Relaxed structures: amorphous Fe73B16Cr6Si5

A learned potential made each cell by melting and quenching, and DFT then relaxed it at 0 K.

A cell of the glass, with its volume free (16 B, 6 Cr, 73 Fe and 5 Si atoms), relaxed in r2SCAN:
100
Lattice="10.315 0 0 0 10.315 0 0 0 10.315" pbc="T T T"
Fe 9.605 4.211 0.118
Fe 5.246 4.843 0.445
Cr 9.258 9.996 0.409
Fe 1.049 1.992 0.493
Fe 4.17 7.535 0.523
Si 4.469 9.752 1.03
Fe 8.863 6.48 1.096
Fe 6.477 6.779 1.113
B 2.042 6.862 1.211
Fe 8.419 2.015 1.359
Cr 1.616 4.544 1.51
Fe 7.577 4.453 1.565
Fe 0.403 8.306 1.586
Fe 3.007 1.14 1.737
Fe 6.856 0.143 1.807
Fe 5.915 2.591 1.772
B 10.232 3.01 1.822
B 0.448 6.214 1.778
Fe 3.666 5.865 2.033
Fe 3.705 3.377 2.222
Fe 0.62 0.368 2.297
Fe 8.022 8.473 2.301
Fe 5.583 8.261 2.685
Cr 3.015 8.6 2.669
Fe 9.787 4.693 2.952
Fe 5.595 5.001 2.982
Cr 1.429 2.682 3.187
Fe 4.718 0.311 3.345
Fe 7.557 6.194 3.334
Fe 9.732 7.155 3.422
B 2.358 0.31 3.508
Si 9.381 1.95 3.538
Cr 1.735 6.568 3.478
Fe 7.097 1.343 3.759
Fe 7.653 3.684 3.91
B 1.258 4.489 4.041
Fe 9.076 9.808 4.015
Fe 5.293 2.891 4.129
Fe 1.055 9.08 4.127
Fe 3.332 4.502 4.344
Fe 4.235 6.659 4.269
Fe 3.251 1.909 4.518
B 4.605 8.694 4.509
B 8.22 7.886 4.585
Fe 6.695 9.474 4.694
Fe 0.844 1.14 4.903
Fe 6.308 7.179 5.11
Fe 9.884 3.557 5.202
Fe 3.152 9.931 5.37
B 6.774 2.494 5.52
Fe 8.576 5.716 5.471
Fe 6.028 4.807 5.585
Fe 2.553 7.669 5.55
Fe 10.219 7.699 5.705
Fe 0.987 5.593 5.774
Fe 8.355 0.846 5.862
Fe 5.327 1.025 5.865
Fe 1.82 3.372 5.874
B 7.92 3.653 6.007
Si 4.259 3.27 6.285
Fe 0.381 9.879 6.54
Fe 4.961 8.344 6.716
Fe 8.113 8.504 6.67
Fe 4.074 5.911 6.834
Fe 2.495 1.353 7.047
Fe 10.249 2.046 7.117
Fe 6.997 6.313 7.347
B 4.196 0.068 7.362
Fe 7.368 2.156 7.587
Si 9.535 6.39 7.613
Fe 2.493 9.155 7.704
Fe 6.42 10.263 7.715
Fe 8.398 4.289 7.839
Cr 1.743 6.705 7.782
Fe 0.436 4.311 7.946
Fe 2.791 3.948 8.01
Fe 8.791 0.007 8.222
Fe 4.803 1.972 8.177
B 6.542 8.287 8.191
Fe 5.442 4.381 8.26
Fe 0.05 8.418 8.488
B 3.603 7.448 8.599
B 1.459 2.456 8.754
Fe 0.851 0.398 8.87
Fe 4.594 9.192 9.019
Fe 5.498 6.809 9.067
Fe 9.374 2.1 9.325
Fe 8.237 7.602 9.256
Fe 3.102 0.77 9.51
B 7.547 0.927 9.664
Si 7.392 5.416 9.668
Fe 7.162 3.083 9.807
B 1.386 3.99 9.788
Fe 2.997 5.675 9.765
Fe 0.55 6.29 9.949
B 5.22 3.011 9.966
Fe 2.08 8.54 10.052
Fe 5.608 1.063 10.154
Fe 3.303 3.11 10.191
Fe 6.697 9.094 10.185

A cell of the glass, with its volume free (16 B, 6 Cr, 73 Fe and 5 Si atoms), relaxed in r2SCAN:
100
Lattice="10.3029 0 0 0 10.3029 0 0 0 10.3029" pbc="T T T"
Fe 6.119 3.103 0.147
Fe 2.282 6.382 0.088
Fe 7.283 0.97 0.159
Fe 10.197 7.542 0.295
B 8.022 6.774 0.405
Fe 3.489 10.061 0.426
Cr 0.452 2.748 0.492
B 9.073 1.615 0.943
B 1.746 4.546 1.128
Cr 6.362 5.373 1.059
Fe 3.875 4.285 1.207
Fe 4.252 7.67 1.223
Fe 6.03 9.617 1.326
Fe 0.832 0.214 1.351
Fe 2.446 2.289 1.642
B 0.754 6.088 1.596
Fe 4.736 1.5 1.724
Fe 8.287 3.493 1.65
Fe 9.006 5.822 1.855
Fe 1.768 8.144 1.879
Fe 8.537 0.002 2.035
Fe 6.906 7.513 2.245
Cr 9.383 8.292 2.308
Fe 5.826 3.421 2.543
Fe 2.547 5.954 2.633
Si 2.908 10.298 2.704
Fe 9.996 1.903 2.788
Fe 0.586 4.199 2.865
Fe 4.876 6.1 2.994
Fe 6.892 1.307 3.12
Fe 4.968 9.433 3.439
Fe 3.176 3.838 3.51
B 9.088 5.095 3.627
Fe 0.82 9.637 3.617
Fe 7.058 5.152 3.653
Fe 0.456 6.776 3.741
Fe 4.099 1.705 4.038
Fe 7.306 9.389 3.985
Fe 1.642 1.594 4.093
Fe 3.028 7.923 4.052
B 5.104 4.443 4.171
Fe 8.441 3.164 4.252
Fe 8.398 7.005 4.331
B 1.779 5.105 4.449
Fe 9.217 0.616 4.611
B 9.555 8.66 4.554
B 5.654 0.573 4.856
Fe 6.148 2.759 4.853
Cr 5.998 7.356 4.945
Fe 10.135 4.906 5.256
Fe 3.747 5.646 5.276
B 4.227 3.544 5.4
Cr 3.203 10.021 5.374
Si 0.087 2.596 5.678
Fe 1.677 6.62 5.872
Fe 6.03 4.799 5.969
Fe 0.553 9.586 5.954
Fe 7.25 1.136 6.061
Fe 8.304 9.207 6.137
Fe 2.249 3.772 6.227
Fe 9.787 7.319 6.374
Fe 4.535 1.715 6.49
Fe 3.955 7.887 6.466
Fe 8.039 5.704 6.626
Fe 5.719 9.626 6.552
Fe 1.8 1.232 6.685
B 6.305 2.999 6.937
Fe 8.372 3.269 6.858
Fe 9.503 1.008 7.256
Fe 2.004 8.573 7.411
Fe 0.27 4.944 7.483
Cr 5.398 6.44 7.521
Fe 4.385 3.907 7.581
Fe 7.248 7.905 7.718
Fe 2.885 5.945 7.808
B 2.841 2.425 7.921
B 0.936 0.024 8.075
Fe 3.569 0.091 8.111
Fe 0.495 2.743 8.219
Fe 9.734 8.86 8.235
Fe 6.031 1.588 8.336
Si 7.711 10.242 8.251
Fe 6.696 4.453 8.538
B 8.807 4.586 8.486
Si 0.829 6.913 8.521
Fe 8.803 6.584 8.826
Si 3.775 7.955 9.064
Fe 5.667 9.463 9.108
Fe 2.276 4.038 9.325
Fe 1.881 1.303 9.506
Fe 8.511 2.784 9.471
Fe 4.505 5.485 9.593
Fe 9.765 0.424 9.688
Fe 3.973 2.398 9.715
Fe 1.57 9.051 9.716
Fe 6.168 7.325 9.901
Fe 10.285 4.942 10.118
B 8.158 4.965 10.145
B 5.229 0.863 10.163
Fe 8.03 8.82 10.213

A cell of the glass, with its volume free (16 B, 6 Cr, 73 Fe and 5 Si atoms), relaxed in r2SCAN:
100
Lattice="10.2817 0 0 0 10.2817 0 0 0 10.2817" pbc="T T T"
Fe 8.875 3.825 0.132
Fe 0.141 6.193 0.128
Cr 4.359 0.905 0.184
Fe 6.639 2.334 0.215
Fe 0.019 1.832 0.253
Fe 8.254 0.373 0.437
Fe 1.759 7.975 0.512
B 6.26 10.184 0.513
Fe 1.884 0.376 0.663
Fe 7.691 6.401 0.671
Fe 2.962 4.543 0.845
Fe 9.365 8.393 0.783
Fe 5.316 5.308 0.861
B 5.814 7.4 0.935
B 10.191 10.275 1.137
B 2.376 2.3 1.346
Fe 0.755 3.786 1.262
Fe 4.52 2.888 1.518
Fe 3.784 7.144 1.483
B 3.002 9.237 1.631
Fe 7.095 8.822 1.822
B 0.221 7.212 2.048
Fe 9.335 5.314 2.142
Fe 8.686 2.454 2.236
Fe 6.89 4.087 2.204
Fe 6.267 0.996 2.279
Fe 1.662 5.85 2.43
Fe 4.856 8.98 2.523
Fe 0.923 9.142 2.53
Fe 0.713 1.506 2.628
Fe 3.292 0.828 2.657
Fe 8.869 0.021 2.761
Fe 4.205 4.886 3.03
Fe 5.953 6.765 3.032
Fe 8.693 7.637 3.027
Fe 2.411 3.217 3.204
B 7.74 5.84 3.361
Fe 10.245 3.819 3.712
Si 3.423 6.963 3.772
Cr 5.105 2.761 3.856
Fe 2.731 9.153 4.088
Fe 7.254 1.851 4.235
Si 4.919 0.186 4.271
Fe 0.727 7.392 4.287
Cr 7.078 9.34 4.372
Si 9.531 1.657 4.605
Fe 7.145 4.389 4.726
Fe 2.066 5.211 4.748
Fe 9.343 5.714 4.699
Fe 1.496 0.669 4.786
Fe 9.821 9.561 4.928
B 3.513 3.859 4.958
B 8.916 7.795 4.971
Fe 4.92 8.151 5.15
Fe 3.434 1.815 5.313
Fe 4.822 5.66 5.266
Fe 7.132 6.876 5.35
Fe 1.066 2.932 5.608
Fe 2.491 7.282 5.977
B 6.944 2.718 6.068
B 8.109 8.747 6.189
Fe 5.657 1.045 6.262
Fe 3.598 9.925 6.35
Fe 7.927 0.703 6.353
Fe 8.918 3.39 6.371
Cr 4.981 3.501 6.442
B 8.546 5.515 6.51
Fe 0.644 5.256 6.657
Fe 1.292 9.19 6.692
Fe 9.79 7.437 6.807
Fe 10.199 0.934 6.889
B 5.541 6.905 6.905
Fe 6.568 5.009 7.142
Cr 6.181 8.942 7.091
Fe 2.729 3.617 7.168
Fe 2.111 1.357 7.257
Fe 3.691 5.711 7.375
Fe 7.62 7.051 7.809
Fe 3.881 8.06 7.836
Fe 4.32 1.772 8.085
Fe 6.749 2.706 8.07
Fe 8.596 9.384 8.088
Fe 0.377 3.09 8.188
B 4.663 9.994 8.172
Fe 1.307 7.243 8.381
Fe 9.229 5.304 8.488
Cr 8.76 1.611 8.678
Fe 6.476 0.427 8.819
Fe 2.662 9.935 8.85
B 1.004 1.098 8.919
Fe 1.674 4.847 9.013
Fe 5.611 6.613 9.043
Fe 4.535 4.068 9.067
B 9.291 7.512 9.078
Fe 0.212 9.567 9.36
Si 6.91 4.643 9.468
Fe 2.441 2.488 9.576
Si 3.291 6.441 9.607
Fe 7.121 8.474 9.754
Fe 4.665 8.8 10.047

A cell of the glass, with its volume free (16 B, 6 Cr, 73 Fe and 5 Si atoms), relaxed in r2SCAN:
100
Lattice="10.301 0 0 0 10.301 0 0 0 10.301" pbc="T T T"
Cr 4.667 8.411 0.025
B 1.397 2.754 0.34
Fe 2.144 9.549 0.488
Fe 4.058 3.486 0.577
B 8.722 9.772 0.567
Fe 6.234 2.011 0.665
Fe 6.675 9.802 0.793
B 1.683 1.17 1.049
Fe 6.313 6.764 0.953
Fe 4.218 0.632 1.083
Fe 8.536 1.542 1.127
Fe 7.947 3.998 1.136
Fe 3.656 6.148 1.333
Fe 1.758 4.665 1.488
Fe 0.965 7.257 1.707
Fe 8.585 7.903 1.702
Fe 0.05 10.186 1.654
Fe 5.764 4.41 1.866
Fe 9.807 5.242 1.925
Cr 0.105 2.68 2.115
Fe 2.623 2.524 2.191
Fe 3.471 8.437 2.235
B 5.935 0.513 2.445
B 1.556 8.994 2.419
Fe 8.066 10.05 2.728
Fe 5.817 8.695 2.803
Fe 7.604 5.847 2.924
Fe 1.961 0.481 3.122
Fe 4.817 2.175 3.1
Cr 7.322 2.291 3.079
Si 3.722 4.319 3.138
Fe 5.073 6.38 3.389
Fe 2.473 6.243 3.51
Fe 10.148 8.909 3.546
Fe 10.084 6.437 3.877
Fe 9.714 1.312 3.962
Fe 1.29 4.024 3.966
Fe 8.863 3.962 4.037
Fe 4.172 0.04 4.115
B 4.178 8.175 4.146
Fe 7.954 7.875 4.207
Fe 6.148 4.134 4.267
Fe 2.037 8.37 4.382
Fe 6.576 0.369 4.524
Fe 2.644 2.011 5.058
Fe 8.698 9.882 5.255
Fe 0.965 0.002 5.384
Fe 6.439 6.194 5.38
Fe 3.94 4.305 5.535
B 10.194 4.683 5.469
Fe 5.833 8.453 5.479
Fe 7.983 2.194 5.649
Fe 3.679 6.823 5.608
Fe 5.433 2.213 5.654
Fe 0.337 2.708 5.787
Cr 1.34 6.119 5.795
Si 10.147 8.069 5.753
B 3.704 8.875 5.771
Fe 8.73 5.972 6.106
B 2.922 0.09 6.262
B 9.675 0.991 6.323
B 8.945 3.885 6.445
Fe 6.81 4.169 6.693
Fe 7.947 8.1 6.736
Fe 5.037 10.251 6.671
Cr 7.394 0.204 7.091
Si 2.243 3.418 7.06
Fe 1.886 8.464 7.062
Si 5.01 5.683 7.163
Fe 3.868 1.711 7.423
Fe 1.375 0.986 7.502
Fe 9.815 9.655 7.649
Fe 0.293 4.572 7.69
Fe 2.653 5.893 7.674
Fe 4.401 7.91 7.7
B 6.242 8.731 7.769
Fe 9.278 2.244 7.924
Fe 9.873 7.068 8.017
Fe 6.487 2.289 8.136
Fe 4.304 3.787 8.242
Fe 6.831 6.577 8.267
Fe 8.36 4.587 8.504
Fe 3.292 9.831 8.598
B 0.977 2.713 8.84
B 1.263 9.542 8.855
Fe 5.589 0.12 9.025
Fe 8.034 0.717 9.316
Fe 7.777 8.603 9.26
B 4.807 2.084 9.424
Cr 2.25 4.397 9.464
Fe 4.485 6.01 9.458
Fe 2.282 7.494 9.499
Fe 2.782 1.688 9.58
B 7.931 2.787 9.696
Fe 6.218 4.282 9.661
Fe 0.219 0.914 9.796
Si 0.446 5.93 9.941
Fe 10.178 8.462 9.996
Fe 9.916 3.661 10.097
Fe 8.45 6.235 10.285
